Relaxed structures from a DFT study of interstitial Fe at the 30° Shockley partial in Si (Fd-3m)

They can include metastable forms and reference structures, such as a clean host or a free molecule. Learned potentials proposed many of the starting structures, and made any amorphous part.

The defect in the perfect supercell (FeSi576, charge +2, net moment 3.7 μB), relaxed in r2SCAN:
577
Lattice="20.0042 -18.8602 0 20.0042 18.8602 0 0 0 15.3993" pbc="T T T"
Si 20.004 -16.501 0.001
Si 22.227 -15.717 0.001
Si 15.559 -13.356 0
Si 22.225 -13.359 0
Si 17.781 -12.573 0.001
Si 24.448 -12.575 0.001
Si 11.113 -10.214 0
Si 17.78 -10.214 0
Si 24.447 -10.216 0
Si 13.335 -9.43 0.001
Si 20.003 -9.43 0.001
Si 26.669 -9.432 0.001
Si 13.335 -7.071 0
Si 20.002 -7.072 0
Si 26.665 -7.074 0.001
Si 8.89 -6.287 0.001
Si 15.557 -6.287 0.001
Si 22.223 -6.287 0.001
Si 28.887 -6.29 0.004
Si 8.891 -3.929 0
Si 15.559 -3.929 0
Si 22.224 -3.929 0
Si 35.561 -3.939 -0.001
Si 4.45 -3.143 0.002
Si 11.113 -3.144 0.001
Si 17.781 -3.144 0.001
Si 24.446 -3.143 0.002
Si 31.109 -3.124 0.035
Si 4.447 -0.785 0.001
Si 11.113 -0.786 0
Si 17.781 -0.786 0
Si 24.447 -0.785 0
Si 31.118 -0.769 0
Si 37.786 -0.783 0.002
Si 0.001 0.001 0.002
Si 6.669 -0.001 0.001
Si 13.335 -0.002 0
Si 20.003 -0.001 0
Si 26.669 0.001 0.001
Si 33.343 0.001 0.002
Si 6.668 2.358 0
Si 13.335 2.357 0
Si 20.004 2.358 0
Si 26.671 2.36 0
Si 8.89 3.141 0.001
Si 15.558 3.14 0
Si 22.226 3.143 0
Si 28.892 3.145 0.001
Si 35.564 3.146 0.002
Si 8.889 5.499 0
Si 15.56 5.498 0.002
Si 22.227 5.501 0
Si 28.894 5.504 0
Si 11.111 6.283 0.001
Si 17.781 6.286 -0.001
Si 24.449 6.286 0.001
Si 31.117 6.288 0.001
Si 11.11 8.641 0.002
Si 17.784 8.646 0
Si 24.45 8.645 0
Si 13.332 9.424 0.004
Si 20.006 9.428 0.001
Si 26.672 9.43 0.001
Si 13.343 11.782 0.011
Si 20.003 11.786 0.001
Si 26.672 11.788 0
Si 15.56 12.568 0.009
Si 22.226 12.572 -0.001
Si 22.234 14.93 0.005
Si 17.779 15.72 0.002
Si 18.893 -15.715 1.926
Si 18.892 -13.357 1.925
Si 25.559 -13.36 1.925
Si 14.447 -12.573 1.926
Si 21.115 -12.573 1.926
Si 14.447 -10.214 1.925
Si 21.114 -10.215 1.925
Si 27.78 -10.218 1.925
Si 10.001 -9.431 1.926
Si 16.669 -9.43 1.926
Si 23.336 -9.431 1.926
Si 10.001 -7.072 1.925
Si 16.669 -7.072 1.925
Si 23.335 -7.073 1.925
Si 30.002 -7.076 1.926
Si 12.224 -6.287 1.926
Si 18.891 -6.287 1.926
Si 25.557 -6.287 1.927
Si 32.224 -6.291 1.929
Si 5.558 -3.929 1.927
Si 12.225 -3.929 1.925
Si 18.892 -3.929 1.925
Si 25.56 -3.929 1.923
Si 32.237 -3.934 1.937
Si 7.78 -3.144 1.926
Si 14.447 -3.144 1.925
Si 21.114 -3.143 1.926
Si 27.783 -3.141 1.927
Si 34.454 -3.14 1.926
Si 1.112 -0.785 1.925
Si 7.779 -0.786 1.925
Si 14.447 -0.786 1.924
Si 21.114 -0.785 1.925
Si 27.782 -0.783 1.924
Si 34.455 -0.783 1.926
Si 3.334 0 1.926
Si 10.002 -0.002 1.926
Si 16.669 -0.002 1.925
Si 23.336 0 1.926
Si 30.002 0.004 1.929
Si 36.676 0.003 1.927
Si 3.333 2.358 1.925
Si 10.001 2.357 1.925
Si 16.67 2.357 1.925
Si 23.337 2.359 1.925
Si 30.006 2.363 1.925
Si 36.675 2.361 1.925
Si 5.556 3.142 1.926
Si 12.223 3.141 1.925
Si 18.892 3.143 1.924
Si 25.559 3.144 1.926
Si 32.229 3.143 1.925
Si 12.224 5.499 1.925
Si 18.893 5.502 1.924
Si 25.561 5.502 1.925
Si 32.23 5.502 1.924
Si 7.777 6.284 1.926
Si 14.446 6.282 1.925
Si 21.115 6.285 1.925
Si 27.782 6.287 1.926
Si 14.448 8.641 1.927
Si 21.117 8.644 1.925
Si 27.784 8.646 1.925
Si 9.998 9.426 1.927
Si 16.67 9.426 1.926
Si 23.338 9.429 1.926
Si 16.674 11.783 1.931
Si 23.337 11.787 1.925
Si 18.893 12.572 1.926
Si 25.56 12.573 1.925
Si 18.893 14.93 1.925
Si 21.115 15.717 1.925
Si 20.005 -16.501 3.85
Si 15.559 -13.357 3.85
Si 22.226 -13.358 3.85
Si 11.113 -10.215 3.85
Si 17.781 -10.214 3.85
Si 24.447 -10.216 3.85
Si 13.335 -7.072 3.85
Si 20.002 -7.072 3.85
Si 26.669 -7.074 3.85
Si 8.892 -3.929 3.85
Si 15.558 -3.929 3.85
Si 22.227 -3.929 3.85
Si 28.893 -3.931 3.85
Si 35.569 -3.93 3.849
Si 4.445 -0.785 3.85
Si 11.113 -0.786 3.85
Si 17.781 -0.786 3.85
Si 24.448 -0.785 3.85
Si 31.119 -0.782 3.85
Si 37.788 -0.784 3.85
Si 6.667 2.357 3.85
Si 13.335 2.357 3.849
Si 20.003 2.359 3.849
Si 26.672 2.359 3.85
Si 33.341 2.36 3.85
Si 15.558 3.141 3.85
Si 8.889 5.499 3.849
Si 15.559 5.499 3.849
Si 22.227 5.501 3.849
Si 28.895 5.504 3.85
Si 11.111 6.283 3.85
Si 17.781 6.284 3.85
Si 11.112 8.641 3.849
Si 17.783 8.641 3.849
Si 24.45 8.645 3.85
Si 13.334 9.425 3.85
Si 20.004 9.428 3.85
Si 13.337 11.783 3.85
Si 20.006 11.786 3.85
Si 26.671 11.788 3.85
Si 15.557 12.572 3.85
Si 22.225 14.931 3.85
Si 22.227 -15.717 3.85
Si 17.781 -12.573 3.85
Si 24.448 -12.575 3.85
Si 13.335 -9.43 3.851
Si 20.003 -9.43 3.85
Si 26.669 -9.432 3.85
Si 8.889 -6.287 3.85
Si 15.557 -6.287 3.85
Si 22.224 -6.287 3.85
Si 28.891 -6.289 3.85
Si 4.444 -3.144 3.85
Si 11.114 -3.144 3.85
Si 17.78 -3.144 3.85
Si 24.451 -3.143 3.85
Si 31.112 -3.14 3.851
Si 0.001 0.001 3.85
Si 6.668 -0.001 3.85
Si 13.335 -0.002 3.85
Si 20.003 0 3.85
Si 26.67 0.001 3.85
Si 33.34 0.002 3.85
Si 8.889 3.141 3.85
Si 22.225 3.143 3.85
Si 28.893 3.145 3.85
Si 35.563 3.145 3.85
Si 24.449 6.286 3.85
Si 31.118 6.286 3.85
Si 26.672 9.43 3.85
Si 22.227 12.573 3.85
Si 17.784 15.718 3.85
Si 18.893 -15.715 5.775
Si 18.892 -13.357 5.775
Si 25.559 -13.36 5.774
Si 14.447 -12.573 5.775
Si 21.115 -12.573 5.775
Si 14.447 -10.214 5.775
Si 21.114 -10.215 5.775
Si 27.78 -10.218 5.774
Si 10.002 -9.431 5.775
Si 16.669 -9.43 5.775
Si 23.336 -9.431 5.775
Si 10.001 -7.072 5.774
Si 16.669 -7.072 5.775
Si 23.335 -7.073 5.774
Si 30.002 -7.076 5.773
Si 12.224 -6.287 5.775
Si 18.891 -6.287 5.775
Si 25.557 -6.288 5.774
Si 32.224 -6.291 5.771
Si 5.558 -3.929 5.773
Si 12.225 -3.929 5.775
Si 18.892 -3.929 5.774
Si 25.56 -3.929 5.776
Si 32.237 -3.934 5.764
Si 7.78 -3.144 5.774
Si 14.447 -3.144 5.775
Si 21.114 -3.143 5.774
Si 27.783 -3.142 5.775
Si 34.454 -3.14 5.774
Si 1.112 -0.785 5.774
Si 7.779 -0.786 5.774
Si 14.447 -0.786 5.774
Si 21.114 -0.785 5.774
Si 27.782 -0.784 5.775
Si 34.455 -0.783 5.774
Si 3.334 0 5.775
Si 10.002 -0.002 5.775
Si 16.669 -0.001 5.775
Si 23.336 0 5.775
Si 30.002 0.004 5.772
Si 36.676 0.003 5.774
Si 3.333 2.358 5.774
Si 10.001 2.357 5.774
Si 16.67 2.357 5.774
Si 23.337 2.359 5.774
Si 30.006 2.362 5.775
Si 36.675 2.361 5.774
Si 5.556 3.142 5.775
Si 12.223 3.141 5.775
Si 18.892 3.143 5.775
Si 25.559 3.144 5.775
Si 32.229 3.143 5.776
Si 12.224 5.499 5.774
Si 18.893 5.502 5.775
Si 25.561 5.502 5.774
Si 32.23 5.502 5.775
Si 7.777 6.284 5.775
Si 14.446 6.282 5.774
Si 21.115 6.285 5.775
Si 27.782 6.287 5.775
Si 14.448 8.64 5.772
Si 21.117 8.644 5.774
Si 27.784 8.645 5.775
Si 9.998 9.426 5.773
Si 16.67 9.426 5.774
Si 23.338 9.429 5.775
Si 16.674 11.783 5.769
Si 23.337 11.787 5.775
Si 18.893 12.572 5.774
Si 25.56 12.573 5.776
Si 18.893 14.93 5.774
Si 21.115 15.717 5.776
Si 20.004 -16.501 7.699
Si 22.227 -15.717 7.7
Si 15.559 -13.356 7.7
Si 22.226 -13.359 7.699
Si 17.781 -12.573 7.7
Si 24.448 -12.575 7.7
Si 11.113 -10.214 7.7
Si 17.78 -10.214 7.7
Si 24.447 -10.216 7.699
Si 13.335 -9.43 7.7
Si 20.002 -9.43 7.7
Si 26.669 -9.432 7.699
Si 13.335 -7.072 7.7
Si 20.002 -7.072 7.699
Si 26.665 -7.074 7.698
Si 8.89 -6.287 7.7
Si 15.557 -6.287 7.7
Si 22.223 -6.287 7.699
Si 28.888 -6.29 7.696
Si 8.891 -3.929 7.699
Si 15.559 -3.929 7.699
Si 22.224 -3.929 7.699
Si 28.891 -3.932 7.703
Si 35.561 -3.939 7.699
Si 4.45 -3.143 7.699
Si 11.113 -3.144 7.7
Si 17.781 -3.144 7.7
Si 24.446 -3.143 7.699
Si 31.11 -3.125 7.668
Si 4.447 -0.785 7.699
Si 11.113 -0.786 7.699
Si 17.781 -0.786 7.699
Si 24.447 -0.785 7.699
Si 31.118 -0.769 7.7
Si 37.786 -0.783 7.697
Si 0.001 0.001 7.699
Si 6.669 -0.001 7.7
Si 13.335 -0.002 7.7
Si 20.003 0 7.7
Si 26.669 0.001 7.7
Si 33.343 0.001 7.699
Si 6.668 2.358 7.699
Si 13.335 2.357 7.699
Si 20.004 2.358 7.699
Si 26.671 2.36 7.699
Si 33.342 2.361 7.701
Si 8.89 3.141 7.7
Si 15.558 3.14 7.7
Si 22.226 3.143 7.7
Si 28.892 3.145 7.7
Si 35.564 3.146 7.7
Si 8.889 5.499 7.699
Si 15.56 5.498 7.697
Si 22.227 5.501 7.699
Si 28.895 5.503 7.7
Si 11.111 6.283 7.699
Si 17.781 6.286 7.701
Si 24.449 6.286 7.7
Si 31.117 6.287 7.7
Si 11.11 8.641 7.697
Si 17.784 8.646 7.698
Si 24.45 8.645 7.699
Si 13.332 9.424 7.696
Si 20.006 9.428 7.699
Si 26.672 9.43 7.7
Si 13.343 11.782 7.688
Si 20.003 11.786 7.699
Si 26.672 11.788 7.699
Si 15.56 12.568 7.691
Si 22.226 12.572 7.701
Si 22.234 14.93 7.694
Si 17.779 15.72 7.698
Si 18.892 -15.717 9.625
Si 18.891 -13.358 9.624
Si 25.559 -13.36 9.624
Si 14.447 -12.572 9.625
Si 21.114 -12.574 9.625
Si 14.447 -10.214 9.625
Si 21.113 -10.216 9.624
Si 27.778 -10.219 9.624
Si 10.001 -9.43 9.625
Si 16.669 -9.43 9.625
Si 23.335 -9.432 9.624
Si 10.002 -7.072 9.624
Si 16.669 -7.072 9.624
Si 23.332 -7.073 9.624
Si 29.981 -7.08 9.627
Si 12.224 -6.287 9.625
Si 18.891 -6.287 9.625
Si 25.554 -6.288 9.623
Si 32.204 -6.313 9.6
Si 5.558 -3.929 9.624
Si 12.225 -3.929 9.624
Si 18.892 -3.929 9.624
Si 25.554 -3.93 9.623
Si 32.188 -3.931 9.604
Si 7.78 -3.144 9.625
Si 14.447 -3.144 9.625
Si 21.114 -3.144 9.625
Si 27.776 -3.141 9.623
Si 34.472 -3.144 9.638
Si 1.114 -0.783 9.622
Si 7.779 -0.786 9.624
Si 14.447 -0.786 9.624
Si 21.114 -0.785 9.624
Si 27.779 -0.783 9.625
Si 34.445 -0.782 9.632
Si 3.337 0.001 9.624
Si 10.002 -0.001 9.625
Si 16.669 -0.002 9.625
Si 23.336 0 9.625
Si 30 0.005 9.624
Si 36.673 0 9.621
Si 3.334 2.359 9.624
Si 10.001 2.357 9.624
Si 16.67 2.357 9.624
Si 23.337 2.359 9.624
Si 30.005 2.363 9.625
Si 36.672 2.36 9.624
Si 5.557 3.142 9.625
Si 12.224 3.14 9.625
Si 18.892 3.142 9.625
Si 25.559 3.144 9.625
Si 32.227 3.146 9.624
Si 12.223 5.499 9.623
Si 18.893 5.501 9.624
Si 25.561 5.502 9.624
Si 32.228 5.505 9.624
Si 7.777 6.283 9.624
Si 14.447 6.278 9.624
Si 21.116 6.285 9.625
Si 27.782 6.287 9.625
Si 14.456 8.637 9.611
Si 21.117 8.643 9.624
Si 27.784 8.646 9.624
Si 9.997 9.423 9.622
Si 16.673 9.43 9.626
Si 23.339 9.429 9.625
Si 16.662 11.792 9.618
Si 23.339 11.787 9.624
Si 18.892 12.569 9.627
Si 25.561 12.573 9.625
Si 18.913 14.926 9.604
Si 21.131 15.719 9.621
Si 20.007 -16.494 11.549
Si 15.558 -13.356 11.55
Si 22.226 -13.357 11.549
Si 24.448 -12.575 11.55
Si 11.113 -10.214 11.549
Si 17.78 -10.215 11.549
Si 24.445 -10.217 11.549
Si 26.667 -9.435 11.55
Si 13.335 -7.071 11.549
Si 20.002 -7.072 11.549
Si 26.656 -7.078 11.549
Si 22.223 -6.287 11.55
Si 28.876 -6.293 11.549
Si 8.891 -3.929 11.549
Si 15.558 -3.929 11.549
Si 22.224 -3.929 11.549
Si 28.871 -3.94 11.549
Si 35.679 -3.884 11.547
Si 17.78 -3.144 11.55
Si 24.446 -3.143 11.55
Si 4.446 -0.785 11.549
Si 11.113 -0.786 11.549
Si 17.781 -0.786 11.549
Si 24.447 -0.785 11.549
Si 31.118 -0.769 11.549
Si 37.793 -0.758 11.549
Si 6.669 0 11.55
Si 13.335 -0.002 11.55
Si 20.003 -0.001 11.55
Si 26.668 0.002 11.55
Si 33.336 0.011 11.55
Si 6.668 2.359 11.549
Si 13.336 2.357 11.549
Si 20.004 2.358 11.549
Si 26.67 2.36 11.549
Si 33.339 2.368 11.55
Si 8.891 3.142 11.55
Si 15.558 3.14 11.55
Si 22.226 3.143 11.55
Si 8.889 5.502 11.549
Si 15.56 5.499 11.549
Si 22.227 5.501 11.549
Si 28.894 5.504 11.549
Si 11.115 6.283 11.55
Si 17.782 6.284 11.549
Si 24.449 6.286 11.55
Si 11.107 8.645 11.549
Si 17.784 8.644 11.549
Si 24.45 8.645 11.549
Si 20.006 9.427 11.549
Si 13.302 11.744 11.548
Si 20.006 11.785 11.549
Si 26.672 11.788 11.549
Si 15.567 12.597 11.55
Si 22.228 12.572 11.55
Si 22.231 14.93 11.549
Si 22.23 -15.714 11.55
Si 17.781 -12.573 11.55
Si 13.335 -9.43 11.55
Si 20.003 -9.431 11.55
Si 8.89 -6.287 11.55
Si 15.557 -6.287 11.55
Fe 33.387 -4.708 11.556
Si 4.449 -3.143 11.55
Si 11.113 -3.144 11.55
Si 31.078 -3.125 11.55
Si 0.013 0.009 11.55
Si 28.892 3.146 11.55
Si 35.562 3.146 11.55
Si 31.117 6.288 11.55
Si 13.349 9.387 11.55
Si 26.672 9.43 11.55
Si 17.88 15.75 11.55
Si 18.892 -15.717 13.476
Si 18.891 -13.358 13.475
Si 25.559 -13.36 13.474
Si 14.447 -12.572 13.475
Si 21.114 -12.574 13.475
Si 14.447 -10.214 13.474
Si 21.113 -10.216 13.475
Si 27.778 -10.219 13.474
Si 10.002 -9.43 13.475
Si 16.669 -9.43 13.475
Si 23.335 -9.432 13.475
Si 10.002 -7.072 13.475
Si 16.669 -7.072 13.474
Si 23.332 -7.073 13.475
Si 29.981 -7.079 13.471
Si 12.224 -6.287 13.475
Si 18.891 -6.287 13.475
Si 25.554 -6.288 13.477
Si 32.204 -6.312 13.5
Si 5.558 -3.929 13.475
Si 12.225 -3.929 13.474
Si 18.892 -3.929 13.474
Si 25.555 -3.93 13.475
Si 32.183 -3.93 13.497
Si 7.78 -3.144 13.475
Si 14.447 -3.144 13.475
Si 21.114 -3.143 13.475
Si 27.776 -3.141 13.477
Si 34.471 -3.145 13.46
Si 1.114 -0.783 13.477
Si 7.779 -0.786 13.474
Si 14.447 -0.786 13.474
Si 21.114 -0.785 13.474
Si 27.779 -0.783 13.474
Si 34.445 -0.784 13.466
Si 3.337 0.001 13.475
Si 10.002 -0.001 13.475
Si 16.669 -0.002 13.475
Si 23.336 0 13.475
Si 30 0.004 13.475
Si 36.673 0 13.479
Si 3.334 2.359 13.475
Si 10.001 2.357 13.474
Si 16.67 2.357 13.474
Si 23.337 2.359 13.474
Si 30.004 2.363 13.474
Si 36.672 2.36 13.475
Si 5.557 3.142 13.475
Si 12.224 3.14 13.475
Si 18.892 3.142 13.474
Si 25.559 3.144 13.475
Si 32.227 3.146 13.476
Si 12.223 5.499 13.475
Si 18.893 5.501 13.474
Si 25.561 5.502 13.474
Si 32.228 5.505 13.475
Si 7.777 6.283 13.475
Si 14.447 6.277 13.476
Si 21.116 6.285 13.475
Si 27.782 6.287 13.475
Si 14.456 8.637 13.487
Si 21.117 8.643 13.475
Si 27.784 8.646 13.475
Si 9.997 9.423 13.477
Si 16.673 9.43 13.473
Si 23.339 9.429 13.475
Si 16.662 11.792 13.48
Si 23.339 11.787 13.475
Si 18.892 12.569 13.472
Si 25.561 12.573 13.475
Si 18.913 14.925 13.495
Si 21.131 15.719 13.479
Si 28.89 -3.932 15.396
Si 33.343 2.361 15.398
